Relaxed structures from a DFT study of an adlayer of C2H4 on Si-terminated IrSi(011) (axes b < a < c)

They can include metastable forms and reference structures, such as a clean host or a free molecule. Learned potentials proposed many of the starting structures, and made any amorphous part.

A slab (C8H16Ir48Si48), relaxed in rev-vdW-DF2 with the first 48 atoms held:
120
Lattice="13.176 0 0 -5.5698 11.9409 0 0 0 22.5" pbc="T T F"
Si 6.923 2.416 6
Si -0.296 2.818 6
Si 2.237 5.401 6
Si 8.194 5.803 6
Si -2.449 8.386 6
Si 3.507 8.788 6
Si 6.04 11.371 6
Si -1.179 11.774 6
Ir 0.398 0.6 6.788
Ir 4.62 2.107 6.788
Ir 8.888 3.585 6.788
Ir -0.066 5.092 6.788
Ir 4.201 6.571 6.788
Ir 8.423 8.078 6.788
Ir -0.485 9.556 6.788
Ir 3.737 11.063 6.788
Ir 6.696 0.194 7.05
Ir 10.963 1.672 7.05
Ir 2.009 3.179 7.05
Ir 6.277 4.657 7.05
Ir -2.677 6.164 7.05
Ir 1.59 7.643 7.05
Ir 5.812 9.15 7.05
Ir -3.096 10.628 7.05
Si 2.703 0.961 7.837
Si 8.66 1.364 7.837
Si 11.193 3.947 7.837
Si 3.973 4.349 7.837
Si 6.506 6.932 7.837
Si -0.713 7.334 7.837
Si 1.82 9.917 7.837
Si 7.777 10.319 7.837
Si 12.434 0.724 8.916
Si 5.215 1.126 8.916
Si 7.747 3.709 8.916
Si 0.528 4.111 8.916
Si 3.061 6.694 8.916
Si 9.018 7.096 8.916
Si -1.625 9.68 8.916
Si 4.331 10.082 8.916
Ir 10.131 0.415 9.704
Ir 1.222 1.894 9.704
Ir 5.444 3.401 9.704
Ir 9.712 4.879 9.704
Ir 0.758 6.386 9.704
Ir 5.025 7.864 9.704
Ir -3.929 9.371 9.704
Ir 0.339 10.849 9.704
Ir -1.369 2.972 9.949
Ir 7.111 5.948 9.902
Ir -1.863 7.471 9.893
Ir 2.42 8.932 9.9
Ir 6.628 10.454 9.895
Ir -2.263 11.92 9.947
Ir 7.517 1.494 9.951
Ir 2.833 4.485 9.958
Si 3.488 2.278 10.7
Si 9.529 2.632 10.7
Si -1.183 5.272 10.695
Si 4.834 5.63 10.716
Si 7.307 8.244 10.703
Si 0.128 8.618 10.705
Si 2.605 11.226 10.717
Si -4.545 11.586 10.711
Si 0.138 2.051 11.882
Si 6.099 2.435 11.858
Si 8.556 5.058 11.865
Si 1.414 5.418 11.871
Si 3.856 8.034 11.866
Si -3.339 8.432 11.893
Si -0.765 11.002 11.882
Si 5.155 11.412 11.881
Ir -2.585 6.206 12.527
Ir 1.55 7.744 12.523
Ir 5.899 9.18 12.497
Ir 11.019 1.728 12.642
Ir 6.267 4.764 12.554
Ir 6.743 0.252 12.663
Ir 4.106 1.286 12.695
Ir 8.359 2.774 12.7
Ir 2.049 3.239 12.71
Ir -0.562 4.277 12.715
Ir 3.662 5.793 12.747
Ir 7.929 7.246 12.725
Ir -1.041 8.763 12.716
Ir 3.226 10.219 12.7
Ir -3.061 10.698 12.651
Ir 7.462 11.715 12.691
Si 4.392 3.544 13.364
Si 10.277 3.983 13.359
Si -0.322 6.546 13.387
Si 5.616 6.98 13.395
Si 9.014 0.544 13.567
Si 1.81 0.918 13.573
Si 8.091 9.513 13.584
Si 0.952 9.868 13.593
C 6.229 0.14 14.799
H 11.829 0.282 14.83
C 11.159 1.158 14.763
C 1.511 3.097 14.831
C -2.953 10.17 14.79
H 5.166 0.424 14.871
H 0.445 3.363 14.915
H -2.254 9.32 14.873
C 9.764 0.783 15.287
H 6.812 0.899 15.339
C 1.736 1.657 15.315
H 11.64 1.988 15.296
C -4.342 9.753 15.303
C 0.857 10.644 15.31
H -2.512 11.018 15.332
H 2.088 3.86 15.368
H 2.721 1.541 15.798
H 9.273 1.638 15.777
H 1.828 10.517 15.816
H -4.855 10.582 15.816
H 0.958 1.284 15.997
H 8.844 8.874 15.964
H 0.059 10.289 15.979
H 4.188 11.861 15.969

A slab (C8H16Ir48Si48), relaxed in rev-vdW-DF2 with the first 48 atoms held:
120
Lattice="13.176 0 0 -5.5698 11.9409 0 0 0 22.5" pbc="T T F"
Si 6.923 2.416 6
Si -0.296 2.818 6
Si 2.237 5.401 6
Si 8.194 5.803 6
Si -2.449 8.386 6
Si 3.507 8.788 6
Si 6.04 11.371 6
Si -1.179 11.774 6
Ir 0.398 0.6 6.788
Ir 4.62 2.107 6.788
Ir 8.888 3.585 6.788
Ir -0.066 5.092 6.788
Ir 4.201 6.571 6.788
Ir 8.423 8.078 6.788
Ir -0.485 9.556 6.788
Ir 3.737 11.063 6.788
Ir 6.696 0.194 7.05
Ir 10.963 1.672 7.05
Ir 2.009 3.179 7.05
Ir 6.277 4.657 7.05
Ir -2.677 6.164 7.05
Ir 1.59 7.643 7.05
Ir 5.812 9.15 7.05
Ir -3.096 10.628 7.05
Si 2.703 0.961 7.837
Si 8.66 1.364 7.837
Si 11.193 3.947 7.837
Si 3.973 4.349 7.837
Si 6.506 6.932 7.837
Si -0.713 7.334 7.837
Si 1.82 9.917 7.837
Si 7.777 10.319 7.837
Si 12.434 0.724 8.916
Si 5.215 1.126 8.916
Si 7.747 3.709 8.916
Si 0.528 4.111 8.916
Si 3.061 6.694 8.916
Si 9.018 7.096 8.916
Si -1.625 9.68 8.916
Si 4.331 10.082 8.916
Ir 10.131 0.415 9.704
Ir 1.222 1.894 9.704
Ir 5.444 3.401 9.704
Ir 9.712 4.879 9.704
Ir 0.758 6.386 9.704
Ir 5.025 7.864 9.704
Ir -3.929 9.371 9.704
Ir 0.339 10.849 9.704
Ir -1.373 2.952 9.883
Ir 2.824 4.485 9.886
Ir -1.864 7.464 9.886
Ir 2.415 8.925 9.898
Ir 3.333 0.017 9.953
Ir 7.527 1.518 9.957
Ir 7.131 5.986 9.954
Ir 6.652 10.483 9.956
Si 3.495 2.293 10.702
Si 9.515 2.651 10.683
Si -1.171 5.237 10.665
Si 4.8 5.637 10.686
Si 7.308 8.257 10.719
Si 0.12 8.59 10.698
Si 2.625 11.199 10.692
Si -4.531 11.609 10.698
Si -0.889 10.895 11.841
Si 5.125 11.281 11.846
Si 0.06 1.955 11.891
Si 5.966 2.343 11.886
Si 8.531 4.908 11.877
Si 1.372 5.352 11.859
Si 3.831 7.994 11.881
Si -3.369 8.325 11.9
Ir 10.851 1.733 12.432
Ir 6.153 4.686 12.438
Ir -2.583 6.078 12.433
Ir 6.749 0.092 12.465
Ir 2.112 3.123 12.462
Ir 1.511 7.69 12.522
Ir 5.91 9.064 12.502
Ir -3.222 10.661 12.461
Ir 4.101 1.079 12.729
Ir 8.165 2.687 12.739
Ir -0.551 4.148 12.67
Ir 3.579 5.739 12.704
Ir -1.109 8.684 12.724
Ir 3.221 10.162 12.744
Ir 7.288 11.659 12.725
Ir 7.934 7.045 12.753
Si 9.015 0.508 13.377
Si -0.374 6.436 13.368
Si 5.569 6.873 13.392
Si 0.869 9.85 13.389
Si 1.835 0.897 13.532
Si 4.245 3.555 13.529
Si 10.37 3.872 13.503
Si 8.093 9.523 13.552
C 12.872 0.385 14.808
C 4.697 1.394 14.809
C 8.207 3.411 14.8
C 8.575 7.377 14.815
H 5.759 1.127 14.871
H 12.201 1.25 14.86
H 7.557 4.293 14.851
H 9.654 7.191 14.868
C 9.629 3.74 15.238
C 1.105 0.75 15.269
C 4.461 2.832 15.26
H 8.04 6.571 15.338
C 8.232 8.785 15.287
H 6.843 11.479 15.342
H 4.106 0.639 15.351
H 7.734 2.585 15.351
H 10.117 2.896 15.751
H 3.513 2.959 15.807
H 7.241 8.837 15.765
H -3.964 11.862 15.794
H 1.153 1.658 15.887
H 5.281 3.261 15.854
H 9.715 4.644 15.86
H -4.186 9.235 15.944

A slab (C8H16Ir48Si48), relaxed in rev-vdW-DF2 with the first 48 atoms held:
120
Lattice="13.176 0 0 -5.5698 11.9409 0 0 0 22.5" pbc="T T F"
Si 6.923 2.416 6
Si -0.296 2.818 6
Si 2.237 5.401 6
Si 8.194 5.803 6
Si -2.449 8.386 6
Si 3.507 8.788 6
Si 6.04 11.371 6
Si -1.179 11.774 6
Ir 0.398 0.6 6.788
Ir 4.62 2.107 6.788
Ir 8.888 3.585 6.788
Ir -0.066 5.092 6.788
Ir 4.201 6.571 6.788
Ir 8.423 8.078 6.788
Ir -0.485 9.556 6.788
Ir 3.737 11.063 6.788
Ir 6.696 0.194 7.05
Ir 10.963 1.672 7.05
Ir 2.009 3.179 7.05
Ir 6.277 4.657 7.05
Ir -2.677 6.164 7.05
Ir 1.59 7.643 7.05
Ir 5.812 9.15 7.05
Ir -3.096 10.628 7.05
Si 2.703 0.961 7.837
Si 8.66 1.364 7.837
Si 11.193 3.947 7.837
Si 3.973 4.349 7.837
Si 6.506 6.932 7.837
Si -0.713 7.334 7.837
Si 1.82 9.917 7.837
Si 7.777 10.319 7.837
Si 12.434 0.724 8.916
Si 5.215 1.126 8.916
Si 7.747 3.709 8.916
Si 0.528 4.111 8.916
Si 3.061 6.694 8.916
Si 9.018 7.096 8.916
Si -1.625 9.68 8.916
Si 4.331 10.082 8.916
Ir 10.131 0.415 9.704
Ir 1.222 1.894 9.704
Ir 5.444 3.401 9.704
Ir 9.712 4.879 9.704
Ir 0.758 6.386 9.704
Ir 5.025 7.864 9.704
Ir -3.929 9.371 9.704
Ir 0.339 10.849 9.704
Ir 2.818 4.473 9.891
Ir 7.107 5.938 9.891
Ir 6.621 10.444 9.891
Ir -2.266 11.908 9.891
Ir 7.543 1.539 9.956
Ir -1.352 3.009 9.957
Ir -1.83 7.509 9.956
Ir 2.451 8.979 9.956
Si 3.505 2.244 10.68
Si 9.532 2.656 10.712
Si -1.181 5.283 10.712
Si 4.796 5.618 10.68
Si 7.309 8.214 10.68
Si 0.159 8.626 10.712
Si 2.622 11.254 10.712
Si -4.577 11.588 10.68
Si 0.003 1.954 11.841
Si 6.014 2.321 11.841
Si 3.806 7.924 11.841
Si -3.359 8.292 11.841
Si 8.545 4.953 11.907
Si 1.319 5.36 11.907
Si -0.828 10.924 11.907
Si 5.122 11.33 11.907
Ir 6.789 0.107 12.473
Ir 10.845 1.72 12.474
Ir 2.085 3.106 12.461
Ir 6.178 4.695 12.46
Ir -2.584 6.078 12.474
Ir 1.472 7.691 12.474
Ir 5.888 9.076 12.46
Ir -3.195 10.666 12.461
Ir 4.105 1.179 12.723
Ir 8.175 2.704 12.737
Ir -0.563 4.074 12.737
Ir 3.578 5.711 12.724
Ir 7.908 7.15 12.723
Ir -1.198 8.675 12.737
Ir 3.24 10.044 12.737
Ir 7.382 11.682 12.723
Si 1.768 0.9 13.361
Si 4.313 3.475 13.362
Si 5.571 6.87 13.362
Si 8.116 9.446 13.361
Si 8.961 0.562 13.549
Si 10.339 3.881 13.55
Si -0.412 6.532 13.55
Si 0.966 9.851 13.549
C 8.207 3.366 14.824
C 0.022 4.382 14.823
C -1.166 9.336 14.823
C 3.827 10.352 14.822
H 1.092 4.153 14.889
H 7.547 4.239 14.888
H 4.897 10.124 14.888
H -1.826 10.209 14.888
H 7.738 2.518 15.348
H -0.549 3.599 15.347
C 9.619 3.708 15.289
C -0.266 5.807 15.288
H -1.634 8.487 15.348
H 3.256 9.569 15.347
C 0.247 9.677 15.288
C 3.537 11.777 15.288
H 10.114 2.863 15.795
H -1.241 5.898 15.794
H 0.742 8.832 15.793
H 2.562 11.867 15.793
H 9.893 0.266 15.926
H 9.678 4.603 15.925
H 0.52 6.238 15.926
H 0.305 10.572 15.925

A slab (C8H16Ir48Si48), relaxed in rev-vdW-DF2 with the first 48 atoms held:
120
Lattice="13.176 0 0 -5.5698 11.9409 0 0 0 22.5" pbc="T T F"
Si 6.923 2.416 6
Si -0.296 2.818 6
Si 2.237 5.401 6
Si 8.194 5.803 6
Si -2.449 8.386 6
Si 3.507 8.788 6
Si 6.04 11.371 6
Si -1.179 11.774 6
Ir 0.398 0.6 6.788
Ir 4.62 2.107 6.788
Ir 8.888 3.585 6.788
Ir -0.066 5.092 6.788
Ir 4.201 6.571 6.788
Ir 8.423 8.078 6.788
Ir -0.485 9.556 6.788
Ir 3.737 11.063 6.788
Ir 6.696 0.194 7.05
Ir 10.963 1.672 7.05
Ir 2.009 3.179 7.05
Ir 6.277 4.657 7.05
Ir -2.677 6.164 7.05
Ir 1.59 7.643 7.05
Ir 5.812 9.15 7.05
Ir -3.096 10.628 7.05
Si 2.703 0.961 7.837
Si 8.66 1.364 7.837
Si 11.193 3.947 7.837
Si 3.973 4.349 7.837
Si 6.506 6.932 7.837
Si -0.713 7.334 7.837
Si 1.82 9.917 7.837
Si 7.777 10.319 7.837
Si 12.434 0.724 8.916
Si 5.215 1.126 8.916
Si 7.747 3.709 8.916
Si 0.528 4.111 8.916
Si 3.061 6.694 8.916
Si 9.018 7.096 8.916
Si -1.625 9.68 8.916
Si 4.331 10.082 8.916
Ir 10.131 0.415 9.704
Ir 1.222 1.894 9.704
Ir 5.444 3.401 9.704
Ir 9.712 4.879 9.704
Ir 0.758 6.386 9.704
Ir 5.025 7.864 9.704
Ir -3.929 9.371 9.704
Ir 0.339 10.849 9.704
Ir -1.353 3.001 9.95
Ir 2.818 4.469 9.891
Ir -1.867 7.469 9.883
Ir 6.616 10.448 9.888
Ir -2.265 11.915 9.887
Ir 7.531 1.524 9.957
Ir 7.125 5.97 9.95
Ir 2.44 8.974 9.958
Si 3.502 2.246 10.689
Si 9.527 2.646 10.69
Si -1.168 5.276 10.694
Si 4.79 5.622 10.684
Si 7.319 8.249 10.684
Si 0.119 8.609 10.688
Si 2.613 11.246 10.72
Si -4.564 11.585 10.666
Si 0.01 1.952 11.84
Si 3.813 7.927 11.847
Si 6.005 2.304 11.852
Si 8.546 4.901 11.879
Si 1.323 5.353 11.912
Si -3.377 8.318 11.887
Si -0.859 10.965 11.871
Si 5.101 11.297 11.892
Ir 10.845 1.698 12.442
Ir 6.161 4.669 12.448
Ir -2.567 6.076 12.431
Ir 5.918 9.053 12.441
Ir -3.189 10.667 12.449
Ir 6.777 0.093 12.515
Ir 2.074 3.097 12.471
Ir 1.479 7.679 12.479
Ir 4.087 1.191 12.735
Ir 8.178 2.681 12.723
Ir -0.565 4.067 12.732
Ir 3.578 5.714 12.73
Ir 7.928 7.031 12.729
Ir -1.135 8.707 12.68
Ir 7.357 11.665 12.666
Ir 3.235 10.043 12.753
Si 1.743 0.86 13.38
Si 4.304 3.476 13.37
Si 5.577 6.875 13.371
Si 0.853 9.845 13.412
Si 10.344 3.855 13.519
Si -0.434 6.544 13.527
Si 8.08 9.515 13.51
Si 8.98 0.558 13.551
C 8.202 3.347 14.808
C 0.024 4.397 14.81
H 9.656 7.156 14.832
C 8.578 7.36 14.789
H 4.979 10.188 14.835
C 3.898 10.367 14.808
H 1.096 4.175 14.876
H 7.518 4.202 14.868
C 8.266 8.781 15.243
H -0.54 3.617 15.345
C 9.61 3.728 15.257
C -0.269 5.824 15.265
H 8.036 6.57 15.331
H 3.377 9.547 15.327
C 3.559 11.771 15.29
H 7.76 2.498 15.352
H 10.121 2.911 15.791
H -1.237 5.916 15.782
H 7.294 8.857 15.756
H 2.571 11.825 15.774
H 9.892 0.279 15.943
H 9.655 4.641 15.869
H 0.521 6.272 15.885
H -4.128 9.242 15.864

A slab (C12H24Ir48Si48), relaxed in rev-vdW-DF2 with the first 48 atoms held:
132
Lattice="13.176 0 0 -5.5698 11.9409 0 0 0 22.5" pbc="T T F"
Si 6.923 2.416 6
Si -0.296 2.818 6
Si 2.237 5.401 6
Si 8.194 5.803 6
Si -2.449 8.386 6
Si 3.507 8.788 6
Si 6.04 11.371 6
Si -1.179 11.774 6
Ir 0.398 0.6 6.788
Ir 4.62 2.107 6.788
Ir 8.888 3.585 6.788
Ir -0.066 5.092 6.788
Ir 4.201 6.571 6.788
Ir 8.423 8.078 6.788
Ir -0.485 9.556 6.788
Ir 3.737 11.063 6.788
Ir 6.696 0.194 7.05
Ir 10.963 1.672 7.05
Ir 2.009 3.179 7.05
Ir 6.277 4.657 7.05
Ir -2.677 6.164 7.05
Ir 1.59 7.643 7.05
Ir 5.812 9.15 7.05
Ir -3.096 10.628 7.05
Si 2.703 0.961 7.837
Si 8.66 1.364 7.837
Si 11.193 3.947 7.837
Si 3.973 4.349 7.837
Si 6.506 6.932 7.837
Si -0.713 7.334 7.837
Si 1.82 9.917 7.837
Si 7.777 10.319 7.837
Si 12.434 0.724 8.916
Si 5.215 1.126 8.916
Si 7.747 3.709 8.916
Si 0.528 4.111 8.916
Si 3.061 6.694 8.916
Si 9.018 7.096 8.916
Si -1.625 9.68 8.916
Si 4.331 10.082 8.916
Ir 10.131 0.415 9.704
Ir 1.222 1.894 9.704
Ir 5.444 3.401 9.704
Ir 9.712 4.879 9.704
Ir 0.758 6.386 9.704
Ir 5.025 7.864 9.704
Ir -3.929 9.371 9.704
Ir 0.339 10.849 9.704
Ir 7.533 1.525 9.949
Ir -1.357 2.995 9.948
Ir 7.13 5.963 9.942
Ir -1.845 7.5 9.943
Ir 2.447 8.961 9.943
Ir 6.618 10.45 9.88
Ir -2.266 11.909 9.88
Ir 2.836 4.497 9.95
Si 3.503 2.238 10.684
Si 9.525 2.64 10.691
Si -1.179 5.27 10.683
Si 4.824 5.629 10.677
Si 7.309 8.247 10.669
Si 0.139 8.631 10.687
Si 2.619 11.237 10.699
Si -4.572 11.589 10.662
Si -0.014 1.928 11.845
Si 5.989 2.28 11.839
Si 8.512 4.868 11.874
Si 1.267 5.303 11.885
Si 3.822 7.856 11.864
Si -3.418 8.28 11.869
Si -0.852 10.902 11.903
Si 5.096 11.279 11.891
Ir 10.824 1.675 12.443
Ir 6.123 4.655 12.423
Ir -2.605 6.03 12.412
Ir 1.431 7.662 12.413
Ir 5.9 9.03 12.407
Ir -3.222 10.643 12.414
Ir 6.779 0.067 12.457
Ir 2.055 3.047 12.456
Ir 4.085 1.144 12.711
Ir 8.155 2.654 12.713
Ir -0.597 4.042 12.722
Ir 3.46 5.643 12.722
Ir 7.9 7.001 12.696
Ir -1.235 8.648 12.715
Ir 3.228 9.987 12.713
Ir 7.338 11.64 12.665
Si 1.73 0.835 13.367
Si 4.305 3.436 13.377
Si 8.95 0.513 13.533
Si 10.311 3.832 13.522
Si -0.449 6.508 13.509
Si 5.633 6.836 13.493
Si 8.037 9.478 13.491
Si 0.948 9.817 13.522
C 8.169 3.32 14.795
H 7.492 4.182 14.845
C -0.015 4.356 14.803
C 3.484 6.354 14.786
H 9.554 7.034 14.843
H 2.843 7.243 14.833
C 8.492 7.305 14.778
C -1.191 9.306 14.799
C 3.821 10.291 14.796
H 1.053 4.113 14.87
H 4.891 10.053 14.859
H -1.838 10.189 14.874
C 4.908 6.671 15.235
C 8.261 8.749 15.22
H 7.715 2.477 15.338
H -0.588 3.59 15.349
C 9.576 3.692 15.259
H 3 5.534 15.337
C -0.283 5.792 15.252
H 7.901 6.562 15.338
H -1.662 8.468 15.337
H 3.247 9.52 15.334
C 0.23 9.629 15.261
C 3.547 11.719 15.266
H 5.391 5.811 15.727
H 10.081 2.866 15.785
H -1.248 5.896 15.775
H 0.711 8.774 15.762
H 7.318 8.876 15.776
H -4.092 9.179 15.811
H 2.58 11.812 15.785
H 9.914 0.205 15.891
H 9.618 4.598 15.883
H 0.514 6.22 15.879
H 4.989 7.557 15.883
H 0.298 10.518 15.905

A slab (C12H24Ir48Si48), relaxed in rev-vdW-DF2 with the first 48 atoms held:
132
Lattice="13.176 0 0 -5.5698 11.9409 0 0 0 22.5" pbc="T T F"
Si 6.923 2.416 6
Si -0.296 2.818 6
Si 2.237 5.401 6
Si 8.194 5.803 6
Si -2.449 8.386 6
Si 3.507 8.788 6
Si 6.04 11.371 6
Si -1.179 11.774 6
Ir 0.398 0.6 6.788
Ir 4.62 2.107 6.788
Ir 8.888 3.585 6.788
Ir -0.066 5.092 6.788
Ir 4.201 6.571 6.788
Ir 8.423 8.078 6.788
Ir -0.485 9.556 6.788
Ir 3.737 11.063 6.788
Ir 6.696 0.194 7.05
Ir 10.963 1.672 7.05
Ir 2.009 3.179 7.05
Ir 6.277 4.657 7.05
Ir -2.677 6.164 7.05
Ir 1.59 7.643 7.05
Ir 5.812 9.15 7.05
Ir -3.096 10.628 7.05
Si 2.703 0.961 7.837
Si 8.66 1.364 7.837
Si 11.193 3.947 7.837
Si 3.973 4.349 7.837
Si 6.506 6.932 7.837
Si -0.713 7.334 7.837
Si 1.82 9.917 7.837
Si 7.777 10.319 7.837
Si 12.434 0.724 8.916
Si 5.215 1.126 8.916
Si 7.747 3.709 8.916
Si 0.528 4.111 8.916
Si 3.061 6.694 8.916
Si 9.018 7.096 8.916
Si -1.625 9.68 8.916
Si 4.331 10.082 8.916
Ir 10.131 0.415 9.704
Ir 1.222 1.894 9.704
Ir 5.444 3.401 9.704
Ir 9.712 4.879 9.704
Ir 0.758 6.386 9.704
Ir 5.025 7.864 9.704
Ir -3.929 9.371 9.704
Ir 0.339 10.849 9.704
Ir 3.323 0.006 9.948
Ir 7.525 1.525 9.941
Ir -1.379 2.957 9.884
Ir 2.839 4.504 9.949
Ir 7.135 5.974 9.942
Ir -1.843 7.492 9.948
Ir 2.444 8.952 9.943
Ir 6.618 10.449 9.877
Si 3.488 2.277 10.705
Si 9.519 2.637 10.688
Si -1.179 5.235 10.671
Si 4.83 5.635 10.671
Si 7.307 8.251 10.684
Si 0.139 8.616 10.689
Si 2.633 11.233 10.675
Si -4.577 11.598 10.669
Si 0.002 1.974 11.862
Si 5.943 2.288 11.866
Si 8.496 4.872 11.87
Si 1.307 5.285 11.852
Si 3.837 7.864 11.873
Si -3.414 8.282 11.882
Si -0.87 10.846 11.877
Si 5.1 11.298 11.889
Ir 6.775 0.044 12.407
Ir 10.839 1.714 12.445
Ir 6.118 4.651 12.402
Ir -2.629 6.032 12.418
Ir 1.442 7.65 12.431
Ir 5.907 9.045 12.419
Ir -3.248 10.63 12.424
Ir 2.076 3.057 12.489
Ir 4.092 1.039 12.732
Ir 8.132 2.649 12.705
Ir -0.601 4.131 12.683
Ir 3.473 5.647 12.709
Ir 7.897 7.007 12.712
Ir -1.224 8.63 12.737
Ir 3.235 9.993 12.702
Ir 7.332 11.67 12.666
Si 1.719 0.864 13.385
Si -0.403 6.417 13.382
Si 8.945 0.52 13.502
Si 4.262 3.51 13.524
Si 10.311 3.826 13.516
Si 5.631 6.82 13.496
Si 8.031 9.497 13.503
Si 0.96 9.817 13.507
H 5.811 1.137 14.839
C 4.737 1.358 14.795
C 8.151 3.319 14.787
H 7.452 4.164 14.848
C 3.492 6.305 14.793
C 8.478 7.332 14.794
C -1.183 9.339 14.8
C 3.822 10.301 14.786
H 9.541 7.074 14.868
H 2.813 7.165 14.85
H 4.892 10.069 14.853
H -1.821 10.229 14.858
C 9.551 3.721 15.241
C 4.904 6.683 15.238
C 8.226 8.773 15.237
C 3.539 11.733 15.239
H 4.185 0.573 15.334
H 7.727 2.464 15.337
C 4.44 2.779 15.26
H 3.046 5.463 15.343
H 7.888 6.583 15.346
H -1.667 8.513 15.343
H 3.252 9.533 15.331
C 0.242 9.645 15.251
H 0.72 8.781 15.739
H 3.464 2.86 15.765
H 10.066 2.92 15.794
H 9.588 4.648 15.833
H 5.412 5.86 15.768
H 7.272 8.889 15.776
H -4.141 9.207 15.843
H 2.571 11.823 15.759
H 9.902 0.227 15.866
H 5.223 3.217 15.898
H 4.952 7.591 15.858
H 0.328 10.529 15.902

A slab (C12H24Ir48Si48), relaxed in rev-vdW-DF2 with the first 48 atoms held:
132
Lattice="13.176 0 0 -5.5698 11.9409 0 0 0 22.5" pbc="T T F"
Si 6.923 2.416 6
Si -0.296 2.818 6
Si 2.237 5.401 6
Si 8.194 5.803 6
Si -2.449 8.386 6
Si 3.507 8.788 6
Si 6.04 11.371 6
Si -1.179 11.774 6
Ir 0.398 0.6 6.788
Ir 4.62 2.107 6.788
Ir 8.888 3.585 6.788
Ir -0.066 5.092 6.788
Ir 4.201 6.571 6.788
Ir 8.423 8.078 6.788
Ir -0.485 9.556 6.788
Ir 3.737 11.063 6.788
Ir 6.696 0.194 7.05
Ir 10.963 1.672 7.05
Ir 2.009 3.179 7.05
Ir 6.277 4.657 7.05
Ir -2.677 6.164 7.05
Ir 1.59 7.643 7.05
Ir 5.812 9.15 7.05
Ir -3.096 10.628 7.05
Si 2.703 0.961 7.837
Si 8.66 1.364 7.837
Si 11.193 3.947 7.837
Si 3.973 4.349 7.837
Si 6.506 6.932 7.837
Si -0.713 7.334 7.837
Si 1.82 9.917 7.837
Si 7.777 10.319 7.837
Si 12.434 0.724 8.916
Si 5.215 1.126 8.916
Si 7.747 3.709 8.916
Si 0.528 4.111 8.916
Si 3.061 6.694 8.916
Si 9.018 7.096 8.916
Si -1.625 9.68 8.916
Si 4.331 10.082 8.916
Ir 10.131 0.415 9.704
Ir 1.222 1.894 9.704
Ir 5.444 3.401 9.704
Ir 9.712 4.879 9.704
Ir 0.758 6.386 9.704
Ir 5.025 7.864 9.704
Ir -3.929 9.371 9.704
Ir 0.339 10.849 9.704
Ir 7.529 1.525 9.944
Ir -1.376 2.952 9.88
Ir 7.13 5.964 9.945
Ir -1.844 7.492 9.942
Ir 2.44 8.948 9.944
Ir 6.641 10.482 9.937
Ir -2.261 11.908 9.882
Ir 2.847 4.504 9.95
Si 3.495 2.248 10.675
Si 9.518 2.647 10.679
Si -1.179 5.232 10.667
Si 4.83 5.628 10.688
Si 7.311 8.247 10.673
Si 0.135 8.621 10.693
Si 2.613 11.231 10.679
Si -4.55 11.609 10.683
Si 5.987 2.291 11.84
Si 0.015 1.926 11.895
Si 8.5 4.872 11.878
Si 1.312 5.291 11.851
Si 3.811 7.847 11.873
Si -3.422 8.296 11.877
Si -0.873 10.87 11.89
Si 5.059 11.266 11.865
Ir 6.757 0.061 12.43
Ir 10.818 1.697 12.415
Ir 6.119 4.647 12.44
Ir -2.622 6.037 12.412
Ir 1.424 7.647 12.443
Ir 5.88 9.009 12.399
Ir -3.251 10.666 12.421
Ir 2.059 3.06 12.451
Ir 4.085 1.117 12.666
Ir 8.15 2.651 12.712
Ir -0.598 4.112 12.672
Ir 3.477 5.642 12.735
Ir 7.896 7.008 12.705
Ir -1.237 8.64 12.729
Ir 3.208 9.984 12.7
Ir 7.239 11.622 12.705
Si 4.282 3.404 13.395
Si -0.412 6.408 13.379
Si 8.926 0.509 13.505
Si 1.823 0.85 13.514
Si 10.324 3.827 13.502
Si 5.632 6.833 13.51
Si 8.035 9.485 13.493
Si 0.935 9.829 13.519
C 12.843 0.347 14.787
C 8.18 3.316 14.791
H 7.493 4.169 14.85
C 3.496 6.357 14.795
H 2.86 7.249 14.834
C 8.47 7.323 14.792
C -1.208 9.354 14.792
H 4.862 10.014 14.849
H -1.824 10.261 14.842
C 3.799 10.281 14.785
H 12.174 1.214 14.854
H 9.535 7.072 14.867
C 1.079 0.706 15.244
C 9.587 3.707 15.238
C 8.208 8.763 15.234
C 3.558 11.72 15.238
H 7.743 2.467 15.341
H 2.998 5.535 15.329
H 7.886 6.571 15.345
C 4.916 6.667 15.256
H -1.72 8.538 15.324
H 3.21 9.532 15.337
C 0.218 9.63 15.26
H 6.821 11.442 15.329
H 5.396 5.804 15.746
H 0.68 8.748 15.731
H 10.101 2.897 15.781
H 9.633 4.626 15.841
H 7.245 8.871 15.76
H -3.995 11.817 15.774
H 2.602 11.836 15.775
H 9.939 0.2 15.851
H 1.138 1.617 15.857
H 4.996 7.551 15.907
H -4.169 9.193 15.857
H 0.312 10.501 15.926
